Relaxed point defects in CuInZn2S4 (I-42m)

Each is one defect in a periodic cell, named by the atoms that it adds and removes. Nearby atoms may have rearranged, and its site needn't be the most stable one. Unless it was free, the lattice is the bulk crystal's, which may come from another functional.

One interstitial In atom (Cu6In7S24Zn12, charge +2, atomic moments summing to 0.7 μB), relaxed in r2SCAN:
49
Lattice="2.7266 -8.1797 -5.4774 2.7266 8.1797 -5.4774 8.1797 -2.7266 5.4774" pbc="T T T"
Zn 5.51 -2.65 -8.193
Zn 8.086 0.049 -8.188
Zn 5.422 2.704 -8.235
S 4.015 1.46 -6.862
S 6.917 -1.404 -6.836
S 4.204 -3.896 -6.688
In 5.281 5.3 -5.608
In 5.439 0.018 -5.464
In 10.887 0.006 -5.457
Cu 2.733 2.722 -5.456
Cu 8.151 2.685 -5.516
Cu 2.731 -2.704 -5.405
Cu 8.192 -2.684 -5.443
In 5.554 -5.456 -5.341
S 3.994 -6.882 -4.096
S 6.883 1.456 -4.073
S 6.965 -3.975 -4.009
S 12.396 -3.946 -4.041
S 4.005 -1.405 -4.042
S 9.478 -1.428 -4.045
S 3.974 3.998 -4.019
S 9.812 -6.528 -3.701
Zn 5.377 -2.791 -2.804
Zn 8.192 0.051 -2.787
Zn 5.475 2.728 -2.755
Zn 10.874 2.662 -2.775
Zn 10.93 -2.682 -2.718
Zn 2.681 -0.018 -2.743
Zn 8.135 5.281 -2.72
Zn 8.138 -5.321 -2.56
S 6.758 -1.358 -1.516
S 1.22 -1.308 -1.462
S 4.107 1.334 -1.452
S 9.613 -9.603 -1.428
S 6.74 -6.761 -1.428
S 4.145 -4.209 -1.438
S 9.616 1.259 -1.395
S 6.699 4.153 -1.356
S 9.69 -4.116 -1.333
Cu 4.8 -0.57 -0.61
In 8.316 2.834 -0.051
Cu 0.018 -0.001 -0.027
In 8.22 -2.789 0.051
In 6.506 -0.666 1.26
S 9.617 -6.75 1.395
S 6.705 -4.245 1.376
S 3.953 -1.399 1.388
S 9.636 -1.236 1.445
Zn 8.53 0.057 3.077

S in place of one Cu atom (Cu5In6S25Zn12, charge +1), loosely relaxed in r2SCAN:
48
Lattice="2.7266 -8.1797 -5.4774 2.7266 8.1797 -5.4774 8.1797 -2.7266 5.4774" pbc="T T T"
Zn 5.595 -2.853 -8.107
Zn 8.307 -0.151 -8.14
Zn 5.369 2.835 -8.093
S 4.003 -4.047 -6.898
S 6.926 -1.469 -6.835
S 4.013 1.441 -6.836
In 5.46 -5.509 -5.559
Cu 2.732 -2.75 -5.488
In 5.473 0.003 -5.459
In 10.913 -0.044 -5.505
Cu 8.172 2.69 -5.511
Cu 2.733 2.766 -5.472
Cu 8.167 -2.799 -5.419
S 13.232 -2.366 -4.852
S 6.838 -4.089 -4.081
S 4.038 -1.47 -4.117
S 9.464 -1.466 -4.07
S 6.913 1.441 -4.065
S 4.061 4.024 -4.091
S 4.004 -6.893 -3.865
S 12.317 -4.043 -3.817
Zn 8.178 -5.47 -2.754
Zn 5.451 -2.727 -2.753
Zn 2.727 -0.049 -2.812
Zn 8.196 0.005 -2.742
Zn 5.476 2.727 -2.748
Zn 10.785 -2.657 -2.584
S 9.508 -9.487 -1.678
S 1.315 -1.322 -1.533
S 4.164 1.256 -1.465
S 6.733 -6.759 -1.431
S 4.184 -4.154 -1.398
S 9.572 -4.201 -1.377
S 6.753 -1.291 -1.441
S 9.672 1.3 -1.447
S 6.755 4.208 -1.437
In 2.692 -2.683 -0.096
In 8.228 2.753 -0.122
In 8.152 -2.72 0.003
Cu 5.499 0.04 -0.034
S 4.168 -1.272 1.309
S 6.787 1.377 1.325
S 9.632 -6.785 1.357
S 6.73 -4.205 1.356
S 9.643 -1.289 1.354
Zn 5.426 -2.754 2.604
Zn 8.223 0.047 2.601
Zn 8.223 -5.45 2.657

S in place of one Zn atom (Cu6In6S25Zn11, charge +2), loosely relaxed in r2SCAN:
48
Lattice="2.7266 -8.1797 -5.4774 2.7266 8.1797 -5.4774 8.1797 -2.7266 5.4774" pbc="T T T"
S 5.549 2.405 -8.353
Zn 5.446 -2.724 -8.23
Zn 8.272 -0.111 -8.1
S 3.981 -3.989 -6.911
S 6.871 -1.462 -6.872
S 3.946 1.369 -6.82
In 5.505 -5.341 -5.563
Cu 8.181 -2.733 -5.46
Cu 2.738 2.695 -5.47
In 5.443 5.446 -5.46
In 5.492 -0.033 -5.409
Cu 8.172 2.784 -5.421
S 3.998 -6.971 -4.093
S 6.89 -4.008 -4.057
S 12.344 -4.017 -4.072
S 4.003 -1.454 -4.061
S 9.463 -1.425 -4.08
S 4.008 4.009 -4.055
S 6.901 1.446 -4.04
Zn 10.867 -2.76 -2.8
Zn 8.168 -5.481 -2.749
Zn 5.465 -2.702 -2.736
Zn 2.732 -0.002 -2.739
Zn 8.201 0.007 -2.727
Zn 5.457 2.731 -2.723
Zn 10.891 2.767 -2.704
Zn 8.171 5.47 -2.727
S 9.618 -9.593 -1.409
S 6.709 -6.725 -1.409
S 9.584 -4.151 -1.444
S 1.302 -1.269 -1.385
S 6.736 -1.258 -1.41
S 4.151 1.283 -1.392
S 9.639 1.292 -1.405
S 6.739 4.175 -1.406
S 4.271 -4.12 -1.311
In 8.164 -8.158 -0.009
Cu 10.845 -5.428 -0.046
In 8.154 -2.718 -0.017
Cu 5.463 0.022 0.002
In 8.17 2.721 -0.015
Cu 10.872 5.448 -0.024
S 9.547 -6.592 1.3
S 6.745 -4.137 1.434
S 4.173 -1.275 1.401
S 9.629 -1.303 1.393
S 6.742 1.289 1.406
Zn 8.179 -0.001 2.712

S in place of one Zn atom (Cu6In6S25Zn11, charge +1, atomic moments summing to 0.8 μB), relaxed in r2SCAN:
48
Lattice="2.7266 -8.1797 -5.4774 2.7266 8.1797 -5.4774 8.1797 -2.7266 5.4774" pbc="T T T"
Zn 5.444 -2.717 -8.254
Zn 8.255 -0.097 -8.146
S 5.821 2.214 -7.942
S 3.987 -3.983 -6.925
S 6.857 -1.456 -6.892
S 3.85 1.329 -6.845
In 5.446 -5.374 -5.523
Cu 8.158 -2.732 -5.489
In 5.452 -0.008 -5.472
S 4.048 -7.003 -4.088
S 6.882 -4.012 -4.076
S 12.319 -4.015 -4.091
S 4.003 -1.435 -4.07
S 9.443 -1.426 -4.108
S 6.881 1.457 -4.088
S 4.007 4.016 -4.086
Zn 10.809 -2.789 -2.813
Zn 5.495 -2.65 -2.765
Zn 8.195 0.027 -2.767
Zn 8.123 -5.497 -2.748
Zn 2.726 0.008 -2.74
Zn 5.453 2.737 -2.747
S 9.609 -9.583 -1.4
S 6.702 -6.747 -1.393
S 9.547 -4.187 -1.433
S 1.298 -1.265 -1.394
S 6.761 -1.228 -1.42
S 4.142 1.309 -1.402
S 9.616 1.304 -1.427
S 6.731 4.177 -1.423
S 4.342 -4.032 -1.314
In 8.195 -8.128 0.03
Cu 10.836 -5.45 -0.026
In 2.73 -2.717 0
In 8.15 -2.703 -0.007
Cu 5.45 0.027 -0.016
Cu 10.875 0.001 -0.011
In 8.156 2.722 -0.033
Cu 10.87 5.453 -0.025
Cu 5.486 -5.396 0.055
S 9.584 -6.634 1.364
S 4.19 -1.287 1.401
S 9.618 -1.285 1.4
S 6.733 1.297 1.401
S 6.764 -4.131 1.45
Zn 8.195 -5.435 2.748
Zn 8.164 0.002 2.717
Zn 5.458 -2.709 2.753

S in place of one In atom (Cu6In5S25Zn12, charge +1), loosely relaxed in r2SCAN:
48
Lattice="2.7266 -8.1797 -5.4774 2.7266 8.1797 -5.4774 8.1797 -2.7266 5.4774" pbc="T T T"
Zn 5.467 -2.707 -8.172
Zn 8.188 0.017 -8.174
Zn 5.49 2.706 -8.175
S 4.024 -4.027 -6.877
S 6.95 -1.465 -6.816
S 4.006 1.443 -6.777
In 5.449 -5.481 -5.473
Cu 8.21 -2.767 -5.498
S 5.395 -0.023 -5.473
Cu 2.746 -2.733 -5.433
Cu 8.14 2.71 -5.449
S 4.03 -1.394 -4.155
S 6.904 -4.04 -4.075
S 12.366 -4.016 -4.057
S 9.511 -1.455 -4.058
S 6.852 1.43 -4.146
S 3.994 4.047 -4.083
S 4.013 -6.914 -4.045
Zn 5.491 -2.717 -2.779
Zn 2.711 0.047 -2.77
Zn 8.163 -0.026 -2.791
Zn 5.408 2.728 -2.772
Zn 8.195 -5.461 -2.734
Zn 10.934 -2.753 -2.709
S 9.582 1.29 -1.455
S 9.63 -9.627 -1.415
S 6.765 -6.737 -1.385
S 9.617 -4.175 -1.392
S 4.178 -4.122 -1.426
S 1.3 -1.279 -1.447
S 6.722 -1.272 -1.433
S 4.161 1.278 -1.429
S 6.747 4.129 -1.444
In 8.208 -8.189 0.002
In 2.727 -2.696 -0.003
In 8.144 -2.732 -0.027
Cu 0.015 -0.012 -0.003
Cu 5.44 -0.001 0.005
Cu 10.87 0.037 -0.035
In 8.183 2.723 0.014
S 9.643 -6.759 1.447
S 6.723 -4.177 1.404
S 4.157 -1.272 1.43
S 9.584 -1.286 1.377
S 6.739 1.285 1.406
Zn 8.18 -5.451 2.733
Zn 5.455 -2.717 2.737
Zn 8.179 0.006 2.734

Cu in place of one S atom (Cu7In6S23Zn12, charge +1), relaxed in r2SCAN:
48
Lattice="2.7266 -8.1797 -5.4774 2.7266 8.1797 -5.4774 8.1797 -2.7266 5.4774" pbc="T T T"
Zn 5.503 -2.81 -8.13
S 6.913 -1.392 -6.895
S 4.083 1.466 -6.94
S 4.06 -4.076 -6.814
Cu 2.761 -2.702 -5.524
In 10.895 -0.008 -5.486
Cu 2.762 2.748 -5.504
Cu 8.174 2.725 -5.469
Cu 8.136 -2.775 -5.438
In 5.48 0.04 -5.447
In 5.16 -5.743 -5.178
S 6.799 -4.083 -4.108
S 4.03 -1.414 -4.095
S 9.447 -1.43 -4.078
S 4.04 4.019 -4.067
S 12.475 -3.928 -4.012
S 6.886 1.484 -4.03
Cu 3.525 -7.381 -3.906
Zn 8.198 -5.396 -2.789
Zn 5.501 -2.686 -2.777
Zn 2.804 0.058 -2.754
Zn 5.607 -8.231 -2.658
Zn 2.702 -5.28 -2.692
Zn 10.891 -2.685 -2.736
Zn 8.178 0.033 -2.725
Zn 5.417 2.734 -2.654
S 9.612 -9.562 -1.488
S 1.356 -1.314 -1.477
S 6.77 -6.701 -1.415
S 4.21 -4.129 -1.415
S 9.639 -4.146 -1.437
S 6.748 -1.258 -1.415
S 9.656 1.318 -1.428
S 6.763 4.199 -1.398
S 4.093 1.335 -1.322
Cu 10.66 5.193 -0.356
In 2.744 -2.727 0.011
In 8.21 -2.692 -0.031
Cu 5.49 0.069 -0.019
In 8.247 2.784 -0.017
S 9.635 -6.719 1.345
S 6.761 -4.142 1.372
S 9.665 -1.272 1.375
S 4.203 -1.249 1.365
S 6.809 1.35 1.386
Zn 8.184 -5.444 2.685
Zn 5.45 -2.735 2.697
Zn 8.266 0.069 2.697

Cu in place of one S atom (Cu7In6S23Zn12, charge +3), loosely relaxed in r2SCAN:
48
Lattice="2.7266 -8.1797 -5.4774 2.7266 8.1797 -5.4774 8.1797 -2.7266 5.4774" pbc="T T T"
Zn 5.401 -2.822 -8.358
Cu 5.296 -0.158 -7.957
Zn 8.551 -0.31 -7.904
Zn 5.144 3.106 -7.896
S 3.988 -3.976 -6.91
S 6.846 -1.45 -6.922
S 4.011 1.394 -6.922
In 5.818 -5.105 -5.828
Cu 2.756 -2.669 -5.498
Cu 8.203 -2.888 -5.388
In 5.482 0.029 -5.273
S 12.304 -4.002 -4.133
S 9.429 -1.421 -4.132
S 6.984 1.479 -4.069
S 4.048 3.991 -4.111
S 6.861 -4.024 -3.972
S 3.99 -1.435 -4.048
Zn 10.741 -2.748 -2.8
Zn 5.523 2.734 -2.793
Zn 8.23 -5.489 -2.732
Zn 5.414 -2.669 -2.698
Zn 2.72 0.046 -2.748
Zn 8.207 -0.007 -2.729
S 9.666 1.305 -1.469
S 6.74 4.208 -1.455
S 9.643 -9.543 -1.436
S 6.759 -6.724 -1.393
S 4.184 -4.154 -1.375
S 9.61 -4.172 -1.407
S 1.342 -1.267 -1.413
S 6.753 -1.266 -1.424
S 4.236 1.278 -1.44
Cu 10.611 5.176 -0.321
In 8.129 2.667 -0.121
In 8.218 -8.162 0.033
Cu 5.494 -5.427 -0.004
In 2.75 -2.677 0.035
In 8.18 -2.705 -0.015
Cu 5.533 0.041 -0.011
Cu 10.851 0.068 0.018
S 9.639 -6.671 1.371
S 6.751 -4.134 1.39
S 4.239 -1.252 1.366
S 9.65 -1.28 1.379
S 6.778 1.311 1.398
Zn 8.19 -5.374 2.705
Zn 5.514 -2.698 2.718
Zn 8.226 -0.002 2.672

Cu in place of one S atom (Cu7In6S23Zn12, charge -1), loosely relaxed in r2SCAN:
48
Lattice="2.7266 -8.1797 -5.4774 2.7266 8.1797 -5.4774 8.1797 -2.7266 5.4774" pbc="T T T"
Zn 5.574 -2.652 -8.139
Zn 7.877 0.344 -7.942
Zn 5.776 2.417 -7.941
S 4.047 -3.926 -6.98
S 6.97 -1.473 -6.706
S 3.982 1.468 -6.706
In 4.974 -5.887 -5.52
In 5.448 -0.041 -5.404
In 10.942 -0.026 -5.438
Cu 2.698 2.818 -5.4
Cu 8.134 -2.905 -5.347
Cu 3.477 -7.419 -4.092
S 6.71 -4.217 -4.144
S 4.008 -1.506 -4.068
S 6.916 1.453 -4.055
S 4.057 4.099 -4.061
S 12.643 -3.695 -4.022
S 9.483 -1.486 -4.037
Zn 8.176 -5.415 -2.83
Zn 5.502 -2.803 -2.779
Zn 2.823 0.043 -2.795
Zn 8.184 0.003 -2.725
Zn 5.473 2.757 -2.715
Zn 10.96 -2.657 -2.644
S 9.545 -9.499 -1.604
S 1.351 -1.363 -1.576
S 4.194 1.318 -1.47
S 9.639 -4.181 -1.429
S 6.735 -1.3 -1.419
S 9.647 1.312 -1.424
S 6.772 4.249 -1.442
S 6.842 -6.693 -1.344
S 4.211 -4.118 -1.314
Cu 10.889 -5.542 0.004
In 8.199 -2.729 -0.027
In 2.763 -2.627 0.015
Cu 5.462 0.067 -0.011
In 8.361 2.944 -0.036
Cu 5.51 -5.438 0.051
S 6.837 1.433 1.278
S 6.778 -4.134 1.438
S 9.614 -1.278 1.402
S 4.033 -1.06 1.43
S 9.771 -6.936 1.468
Zn 8.259 -5.579 2.628
Zn 5.345 -2.605 2.602
Zn 8.229 0.158 2.638
Cu 7.961 -2.904 4.918

Cu in place of one S atom (Cu7In6S23Zn12, charge -3), loosely relaxed in r2SCAN:
48
Lattice="2.7266 -8.1797 -5.4774 2.7266 8.1797 -5.4774 8.1797 -2.7266 5.4774" pbc="T T T"
S 4.897 -0.678 -9.428
Zn 5.571 -2.57 -8.197
Zn 7.942 0.379 -7.77
Zn 5.923 2.439 -7.801
S 4.033 -3.937 -7.063
S 6.991 -1.499 -6.65
S 3.984 1.493 -6.729
In 4.997 -5.836 -5.579
In 5.431 -0.043 -5.462
Cu 8.203 -2.965 -5.359
In 11.022 -0.074 -5.386
Cu 8.204 2.772 -5.366
S 6.747 -4.233 -4.135
S 4.002 -1.524 -4.119
S 6.882 1.416 -4.081
S 3.958 4.077 -4.117
Cu 3.722 -7.261 -3.974
S 9.527 -1.535 -4.041
Zn 2.777 0.019 -2.869
Zn 8.171 -5.522 -2.823
Zn 5.497 -2.823 -2.824
Zn 11.127 -2.737 -2.776
Zn 10.918 2.558 -2.824
Zn 5.423 2.766 -2.79
Zn 8.216 -0.013 -2.739
S 9.539 -9.561 -1.582
S 1.342 -1.371 -1.637
S 9.664 -4.175 -1.494
S 6.715 -1.334 -1.473
S 4.14 1.296 -1.549
S 9.535 1.341 -1.467
S 6.696 4.185 -1.547
S 6.892 -6.674 -1.187
S 4.231 -4.009 -1.227
In 8.191 -2.76 -0.084
Cu 5.288 -0.098 -0.128
Cu 10.869 -5.572 -0.048
In 2.653 -2.587 0.046
Cu 10.778 0.104 -0.025
In 8.225 3.013 0.367
S 9.569 -1.283 1.348
S 6.528 1.131 1.324
S 6.782 -4.09 1.449
S 9.803 -6.92 1.495
S 3.908 -1.071 1.469
Zn 5.269 -2.621 2.642
Zn 8.122 0.134 2.6
Cu 8.325 -2.598 4.944

Cu in place of one Zn atom (Cu7In6S24Zn11, charge -1), relaxed in r2SCAN:
48
Lattice="2.7266 -8.1797 -5.4774 2.7266 8.1797 -5.4774 8.1797 -2.7266 5.4774" pbc="T T T"
Zn 5.462 -2.721 -8.22
Cu 5.453 2.727 -8.215
S 4.022 -4.015 -6.887
S 6.887 -1.434 -6.885
S 4.028 1.46 -6.905
Cu 2.739 -8.178 -5.464
Cu 8.175 -2.725 -5.473
In 5.417 0.025 -5.507
Cu 2.737 2.703 -5.482
In 5.417 -5.488 -5.442
S 6.885 -4.018 -4.075
S 12.335 -4.013 -4.066
S 4.023 -1.439 -4.063
S 9.473 -1.434 -4.073
S 6.889 1.435 -4.074
S 4.02 4.021 -4.077
S 3.982 -6.883 -4.046
Zn 5.426 -8.161 -2.771
Zn 8.174 -5.449 -2.742
Zn 5.427 -2.761 -2.71
Zn 10.924 -2.693 -2.707
Zn 2.729 -0.009 -2.736
Zn 8.179 -0.001 -2.743
Zn 5.454 2.728 -2.748
S 9.614 -9.616 -1.405
S 6.739 -6.746 -1.418
S 4.15 -4.194 -1.428
S 9.614 -4.165 -1.413
S 1.289 -1.298 -1.407
S 6.742 -1.294 -1.412
S 4.164 1.294 -1.412
S 9.614 1.283 -1.405
S 6.741 4.164 -1.409
In 8.205 -8.14 0.024
Cu 10.891 -5.46 0.018
Cu 5.447 -5.439 -0.009
In 2.762 -2.758 -0.036
In 8.177 -2.733 -0.002
Cu 5.447 -0.009 0.001
In 8.184 2.728 -0.003
S 9.64 -6.752 1.431
S 6.743 -4.164 1.413
S 4.158 -1.293 1.409
S 9.612 -1.292 1.413
S 6.743 1.288 1.404
Zn 8.205 -5.478 2.717
Zn 5.455 -2.717 2.737
Zn 8.181 0.002 2.745

Cu in place of one In atom (Cu7In5S24Zn12, charge -2), relaxed in r2SCAN:
48
Lattice="2.7266 -8.1797 -5.4774 2.7266 8.1797 -5.4774 8.1797 -2.7266 5.4774" pbc="T T T"
Zn 5.526 -2.665 -8.148
Zn 8.106 -0.055 -8.137
Zn 5.389 2.66 -8.131
S 4.016 -4.015 -6.888
S 6.807 -1.355 -6.791
S 4.095 1.349 -6.791
In 5.452 -5.455 -5.476
Cu 8.142 -2.698 -5.516
Cu 5.454 -0.001 -5.476
In 10.888 0.002 -5.453
Cu 2.763 2.693 -5.514
In 5.452 5.428 -5.482
Cu 2.734 8.17 -5.471
Cu 2.772 -2.69 -5.431
Cu 8.132 2.688 -5.449
S 4.106 -1.352 -4.163
S 6.806 1.354 -4.165
S 4.015 -6.886 -4.058
S 6.891 -4.014 -4.068
S 12.344 -4.022 -4.061
S 9.47 -1.454 -4.055
S 4.006 4.021 -4.062
Zn 5.385 -2.665 -2.81
Zn 2.812 -0.055 -2.816
Zn 8.11 0.054 -2.82
Zn 5.505 2.659 -2.825
Zn 8.181 -5.444 -2.74
Zn 10.97 -2.665 -2.667
Zn 8.173 5.448 -2.746
S 9.609 -9.616 -1.407
S 6.749 -6.744 -1.413
S 4.168 -4.159 -1.425
S 9.622 -4.173 -1.406
S 1.307 -1.285 -1.424
S 6.742 -1.297 -1.418
S 4.162 1.294 -1.412
S 9.611 1.278 -1.426
S 6.731 4.155 -1.423
In 8.186 -2.722 -0.015
Cu 5.447 -0.009 0
In 8.197 2.739 -0.017
S 9.633 -6.746 1.412
S 6.74 -4.167 1.397
S 4.147 -1.284 1.418
S 9.621 -1.292 1.411
S 6.753 1.291 1.401
Zn 8.187 -5.456 2.736
Zn 8.196 0 2.74

Cu in place of one In atom (Cu7In5S24Zn12, charge -1, atomic moments summing to 0.9 μB), relaxed in r2SCAN:
48
Lattice="2.7266 -8.1797 -5.4774 2.7266 8.1797 -5.4774 8.1797 -2.7266 5.4774" pbc="T T T"
Zn 5.499 -2.667 -8.152
Zn 8.141 -0.018 -8.169
Zn 5.424 2.662 -8.153
S 4.016 -4.012 -6.885
S 6.816 -1.318 -6.812
S 4.099 1.323 -6.811
In 5.454 -5.453 -5.48
Cu 8.135 -2.672 -5.535
Cu 5.457 0.004 -5.477
Cu 2.78 2.669 -5.523
In 5.453 5.438 -5.485
Cu 2.731 8.172 -5.473
Cu 2.776 -2.685 -5.423
Cu 8.132 2.678 -5.444
S 4.02 -6.889 -4.07
S 6.884 -3.999 -4.075
S 12.343 -4.019 -4.066
S 9.485 -1.448 -4.065
S 4.082 -1.326 -4.149
S 6.83 1.334 -4.143
S 4.008 4.021 -4.057
Zn 5.388 -2.657 -2.801
Zn 2.775 -0.036 -2.78
Zn 8.132 0.021 -2.785
Zn 5.486 2.648 -2.807
Zn 8.179 -5.442 -2.749
Zn 10.945 -2.697 -2.684
S 9.614 -9.62 -1.414
S 6.755 -6.735 -1.408
S 4.169 -4.157 -1.424
S 9.614 -4.179 -1.404
S 1.295 -1.292 -1.419
S 6.736 -1.3 -1.409
S 4.159 1.288 -1.406
S 9.625 1.266 -1.414
S 6.718 4.159 -1.424
In 8.184 -8.171 0.009
In 8.175 -2.732 -0.012
Cu 5.446 -0.01 0.004
In 8.189 2.732 -0.007
S 9.643 -6.752 1.42
S 6.734 -4.179 1.403
S 4.149 -1.286 1.421
S 9.611 -1.291 1.407
S 6.746 1.291 1.401
Zn 8.192 -5.459 2.734
Zn 5.45 -2.728 2.73
Zn 8.189 0.006 2.74

Zn in place of one S atom (Cu6In6S23Zn13, charge +2), relaxed in r2SCAN:
48
Lattice="2.7266 -8.1797 -5.4774 2.7266 8.1797 -5.4774 8.1797 -2.7266 5.4774" pbc="T T T"
Zn 5.472 -2.804 -8.198
Zn 8.457 -0.213 -7.975
Zn 5.259 3.029 -7.997
S 4.012 -4.033 -6.86
S 6.875 -1.434 -6.896
S 4.051 1.422 -6.939
Cu 2.752 -2.685 -5.514
Cu 2.757 2.732 -5.513
Cu 8.179 2.726 -5.461
In 5.394 -5.518 -5.424
Cu 8.149 -2.764 -5.444
In 5.478 0.028 -5.433
In 10.909 0.001 -5.443
In 5.473 5.464 -5.44
S 6.852 -4.041 -4.068
S 4.019 -1.42 -4.088
S 9.441 -1.435 -4.084
S 4.033 4.006 -4.078
Zn 3.656 -7.228 -4.032
S 12.396 -3.998 -4.039
S 6.9 1.47 -4.048
Zn 8.212 -5.432 -2.761
Zn 5.47 -2.677 -2.765
Zn 10.867 -2.714 -2.767
Zn 2.773 0.051 -2.774
Zn 8.179 0.019 -2.733
Zn 5.458 2.746 -2.707
S 9.622 -9.566 -1.441
S 6.765 -6.711 -1.392
S 9.631 -4.15 -1.434
S 4.204 -4.13 -1.395
S 1.354 -1.296 -1.447
S 6.746 -1.269 -1.423
S 4.155 1.302 -1.383
S 9.647 1.301 -1.433
S 6.756 4.196 -1.407
Cu 10.641 5.171 -0.299
In 8.198 -2.699 -0.032
Cu 5.494 0.045 -0.023
In 8.192 2.726 -0.036
S 9.634 -6.684 1.364
S 6.755 -4.14 1.379
S 4.22 -1.254 1.374
S 9.653 -1.27 1.373
S 6.776 1.316 1.395
Zn 8.157 -5.422 2.709
Zn 5.474 -2.741 2.717
Zn 8.234 0.032 2.69

Zn in place of one S atom (Cu6In6S23Zn13, charge -2), loosely relaxed in r2SCAN:
48
Lattice="2.7266 -8.1797 -5.4774 2.7266 8.1797 -5.4774 8.1797 -2.7266 5.4774" pbc="T T T"
Zn 6.398 0.791 -9.113
Zn 5.494 -2.69 -8.158
Zn 8.14 -0.228 -7.997
S 3.929 -3.917 -7.005
S 4.018 1.474 -6.851
S 6.901 -1.67 -6.602
In 5.455 0.004 -5.508
Cu 2.723 2.741 -5.46
Cu 8.181 2.723 -5.454
In 4.68 -5.81 -5.403
In 10.923 -0.029 -5.418
Cu 8.159 -2.999 -5.243
S 6.676 -4.261 -4.085
S 12.525 -3.855 -4.118
S 4.019 -1.449 -4.091
S 6.878 1.445 -4.058
S 4.026 4.055 -4.05
S 9.465 -1.498 -4.022
Zn 8.066 -5.49 -2.758
Zn 3.076 -5.266 -2.818
Zn 5.485 -2.782 -2.786
Zn 2.82 0.045 -2.752
Zn 10.861 2.683 -2.776
Zn 10.964 -2.719 -2.685
Zn 8.174 0.008 -2.74
Zn 5.409 2.702 -2.68
Zn 8.177 5.42 -2.71
S 1.355 -1.376 -1.571
S 9.567 -4.171 -1.461
S 9.609 -9.595 -1.448
S 6.723 -1.275 -1.432
S 9.595 1.302 -1.385
S 4.073 1.374 -1.372
S 6.752 4.143 -1.374
S 6.719 -6.812 -1.343
S 4.208 -4 -1.245
Cu 0.254 0.099 -0.308
Cu 5.397 0.044 -0.068
Cu 10.861 -5.441 -0.017
In 8.177 -2.71 -0.034
In 2.723 -2.576 0.105
In 8.24 2.8 0.088
S 9.591 -6.712 1.412
S 6.744 -4.147 1.406
S 9.596 -1.285 1.408
S 6.7 1.32 1.352
S 4.257 -1.24 1.498
Zn 8.148 0.069 2.678

Zn in place of one S atom (Cu6In6S23Zn13, charge +1, atomic moments summing to 0.6 μB), relaxed in r2SCAN:
48
Lattice="2.7266 -8.1797 -5.4774 2.7266 8.1797 -5.4774 8.1797 -2.7266 5.4774" pbc="T T T"
Zn 5.496 -2.743 -8.207
Zn 8.313 -0.16 -8
Zn 5.291 2.891 -7.993
S 4.017 -3.964 -6.935
S 6.899 -1.501 -6.808
S 3.983 1.417 -6.845
In 5.291 -5.568 -5.475
Cu 2.749 -2.702 -5.51
Cu 2.718 2.757 -5.462
Cu 8.185 -2.809 -5.416
In 5.48 0.004 -5.447
In 10.913 0.004 -5.442
S 6.834 -4.077 -4.1
S 12.398 -3.972 -4.062
S 4.017 -1.434 -4.084
S 9.465 -1.441 -4.071
S 6.914 1.459 -4.072
S 4.043 4.037 -4.082
Zn 3.742 -7.204 -3.958
Zn 8.178 -5.429 -2.778
Zn 5.486 -2.716 -2.791
Zn 2.804 0.063 -2.771
Zn 10.887 -2.722 -2.743
Zn 8.182 0.014 -2.738
Zn 5.471 2.744 -2.733
S 1.359 -1.279 -1.451
S 9.624 -9.546 -1.448
S 6.767 -6.734 -1.395
S 9.618 -4.167 -1.433
S 4.193 -4.144 -1.402
S 6.739 -1.279 -1.43
S 4.191 1.325 -1.429
S 9.644 1.31 -1.43
S 6.77 4.198 -1.426
Cu 10.674 5.221 -0.291
Cu 5.468 -5.45 0.002
In 2.758 -2.701 0.023
In 8.2 -2.7 -0.034
Cu 5.479 0.044 -0.037
In 8.196 2.746 -0.034
S 9.665 -6.726 1.395
S 6.76 -4.137 1.39
S 9.629 -1.273 1.398
S 4.19 -1.222 1.392
S 6.76 1.325 1.376
Zn 8.186 -5.43 2.711
Zn 5.47 -2.708 2.714
Zn 8.224 0.072 2.693

Zn in place of one S atom (Cu6In6S23Zn13, charge -1, atomic moments summing to 0.6 μB), loosely relaxed in r2SCAN:
48
Lattice="2.7266 -8.1797 -5.4774 2.7266 8.1797 -5.4774 8.1797 -2.7266 5.4774" pbc="T T T"
Zn 5.516 -2.682 -8.144
Zn 8.151 -0.15 -8.09
Zn 5.358 2.691 -8.087
S 3.993 -3.907 -6.965
S 6.933 -1.579 -6.677
S 3.886 1.438 -6.698
In 5.084 -5.768 -5.541
In 5.468 -0.012 -5.471
In 10.902 0.01 -5.404
Cu 8.177 -2.913 -5.305
S 6.746 -4.197 -4.1
S 4.013 -1.455 -4.07
S 6.919 1.443 -4.07
S 12.438 -3.896 -4.032
S 9.468 -1.47 -4.02
S 4.039 4.078 -4.044
Zn 3.743 -7.195 -3.842
Zn 8.1 -5.476 -2.759
Zn 5.46 -2.804 -2.789
Zn 2.812 0.044 -2.754
Zn 10.903 -2.707 -2.651
Zn 8.17 0.002 -2.715
Zn 5.484 2.744 -2.736
S 4.233 1.311 -1.475
S 9.594 -9.541 -1.437
S 6.738 -6.801 -1.376
S 4.138 -4.161 -1.378
S 9.573 -4.197 -1.422
S 1.354 -1.3 -1.449
S 6.729 -1.323 -1.432
S 9.615 1.321 -1.384
S 6.777 4.186 -1.387
Cu 10.722 5.27 -0.297
Cu 5.463 -5.456 -0.012
Cu 10.891 -5.454 0.002
In 2.779 -2.679 0.042
In 8.187 -2.722 -0.011
Cu 5.471 0.025 -0.042
In 8.22 2.793 0.049
Cu 10.829 0.072 0.124
S 9.618 -6.721 1.447
S 6.747 -4.161 1.409
S 4.236 -1.259 1.427
S 6.74 1.33 1.367
S 9.568 -1.289 1.461
Zn 8.183 -5.445 2.732
Zn 5.467 -2.722 2.733
Zn 8.183 0.11 2.733
